Relaxed structures from a DFT study of these cases:
- an inhibitor layer of butylphosphonic acid (bound by BuPO3H2 → PC4H10O3* + H*) on bare C54-TiSi2(001)
- a full inhibitor layer of butylphosphonic acid (bound by BuPO3H2 → PC4H10O3* + H*) on bare C54-TiSi2(001)

They can include metastable forms and reference structures, such as a clean host or a free molecule. Learned potentials proposed many of the starting structures, and made any amorphous part.

A slab (C20H55O15P5Si64Ti32), relaxed in r2SCAN+rVV10 with the first 48 atoms held:
191
Lattice="12.5473 0 0 -1.763 12.492 0 0 0 27.5" pbc="T T F"
Si 4.962 0.254 6
Ti 2.242 0.781 6
Si 12.07 1.307 6
Si 9.447 1.816 6
Ti 6.727 2.342 6
Si 4.008 2.869 6
Si 1.384 3.377 6
Ti 11.212 3.904 6
Si 8.493 4.43 6
Si 5.869 4.939 6
Ti 3.15 5.465 6
Si 0.43 5.992 6
Si 10.354 6.5 6
Ti 7.634 7.027 6
Si 4.915 7.553 6
Si 2.292 8.062 6
Ti -0.428 8.588 6
Si 9.4 9.115 6
Si 6.776 9.623 6
Ti 4.057 10.15 6
Si 1.338 10.676 6
Si -1.286 11.184 6
Ti 8.542 11.711 6
Si 5.822 12.238 6
Ti 0 0 8.127
Si 9.828 0.527 8.127
Si 7.204 1.035 8.127
Ti 4.485 1.562 8.127
Si 1.765 2.088 8.127
Si 11.689 2.596 8.127
Ti 8.97 3.123 8.127
Si 6.25 3.65 8.127
Si 3.627 4.158 8.127
Ti 0.907 4.684 8.127
Si 10.735 5.211 8.127
Si 8.112 5.719 8.127
Ti 5.392 6.246 8.127
Si 2.673 6.773 8.127
Si 0.049 7.281 8.127
Ti 9.877 7.808 8.127
Si 7.158 8.334 8.127
Si 4.534 8.842 8.127
Ti 1.815 9.369 8.127
Si -0.905 9.896 8.127
Si 9.019 10.404 8.127
Ti 6.299 10.931 8.127
Si 3.58 11.457 8.127
Si 0.956 11.965 8.127
Si 8.16 2.01 10.228
Ti 2.685 3.129 10.233
Si 9.867 4.239 10.228
Si 6.314 7.298 10.249
Ti 3.614 7.783 10.226
Ti 8.067 9.38 10.214
Si 9.921 11.367 10.206
Si 3.572 0.55 10.35
Si 0.899 1.049 10.278
Ti 10.745 1.562 10.324
Si 5.255 2.714 10.25
Si -0.005 3.616 10.272
Si 4.433 5.251 10.302
Si 1.836 5.676 10.328
Ti -0.88 6.255 10.275
Si 8.912 6.838 10.277
Si 0.907 8.249 10.272
Si 10.817 8.856 10.264
Si 5.326 9.921 10.253
Si 2.753 10.348 10.294
Ti 0.065 10.892 10.313
Si 7.25 11.925 10.347
Ti 7.177 4.667 10.428
Ti 4.496 12.483 10.389
Si 6.694 2.229 12.061
H 3.952 12.135 12.149
Si 11.319 0.011 12.211
Si 10.176 3.121 12.274
Si -0.382 4.807 12.307
Si -0.477 12.352 12.347
Si 2.883 1.844 12.371
Si 2.094 4.282 12.431
Ti 9.579 5.636 12.412
Si 6.644 6.23 12.377
Si 4.063 6.55 12.379
Si 11.207 7.614 12.388
Si 8.556 8.15 12.385
Ti 5.836 8.666 12.362
Si 3.159 9.054 12.391
Si 0.612 9.381 12.357
Si 7.768 10.543 12.435
Si 5.398 11.213 12.502
Ti 2.115 11.584 12.473
Ti 0.262 2.259 12.607
Ti 4.735 3.957 12.564
Ti 1.392 6.913 12.608
Ti 10.389 10.127 12.566
Ti 8.834 0.82 12.696
Si 7.989 3.951 13.192
H 4.025 2.127 13.361
H 10.704 6.639 13.634
H 5.605 12.254 13.67
H 8.857 5.231 13.995
O 2.485 11.801 14.307
O 12.051 1.974 14.425
O 10.643 10.214 14.442
O 9.681 1.005 14.451
O 4.981 4.094 14.523
O 1.353 6.774 14.573
O 7.44 3.704 14.761
H 3.716 5.21 15.208
P 10.833 1.598 15.302
H 10.159 3.867 15.356
P 6.043 3.458 15.465
H 2.018 0.197 15.813
H 3.333 1.375 15.827
O 5.829 2.028 15.785
P 2.215 6.791 15.822
H 9.751 7.99 15.846
P 2.393 11.701 15.845
O 3.15 5.544 15.939
H 5.716 6.332 15.864
O 3.133 8.041 15.879
P 10.934 10.005 15.937
H 2.706 8.966 16.004
C 10.202 3.067 16.103
O -0.272 9.219 16.098
H 5.802 0.507 16.225
H 0.583 9.763 16.179
C 2.964 0.458 16.3
H 8.722 9.34 16.292
O 2.017 10.306 16.303
O 11.199 0.648 16.439
H 9.167 2.842 16.375
H 7.374 6.137 16.401
C 9.683 8.862 16.509
O 3.783 12.057 16.457
H 10.133 12.31 16.459
C 6.33 5.975 16.698
O -1.561 11.31 16.682
C 6.083 4.484 16.932
H 5.381 8.616 16.948
H -0.51 3.673 17.083
H 0.649 5.708 17.139
H 10.576 5.63 17.236
H 0.472 7.454 17.244
C 10.981 3.517 17.335
C 1.202 6.642 17.281
H 5.107 4.334 17.407
H 7.09 8.578 17.378
H 0.842 1.612 17.514
H 2.187 2.739 17.559
H 6.827 4.055 17.61
C 6.092 8.296 17.711
C 2.748 0.678 17.793
C 10.392 4.796 17.924
C 5.997 6.796 17.941
C 1.781 1.834 18.03
H 9.302 4.693 17.985
C 9.779 8.447 17.978
H 10.961 2.719 18.082
H 9.091 7.609 18.141
H 10.782 8.053 18.18
H 0.581 12.258 18.243
H 3.706 0.886 18.28
H 4.98 6.541 18.257
H 3.236 8.36 18.317
H 2.777 5.901 18.572
C 1.966 6.635 18.612
H 5.876 8.855 18.624
H 8.482 9.991 18.719
H 6.658 6.494 18.763
H 10.182 10.365 18.871
C 2.505 7.996 19.041
H 1.686 8.724 19.033
C 9.455 9.557 18.972
C 10.951 5.108 19.304
H -0.506 5.164 19.28
H 1.278 6.279 19.385
C 1.511 2.091 19.505
H 0.823 2.927 19.645
H 10.574 6.056 19.692
H 1.066 1.212 19.977
H 2.434 2.324 20.042
H 10.683 4.322 20.015
H 3.978 7.238 20.441
C 3.14 7.941 20.423
C 9.433 9.04 20.403
H 8.688 8.249 20.524
H 10.404 8.625 20.686
H 3.52 8.918 20.725
H 9.194 9.834 21.112
H 2.42 7.613 21.177
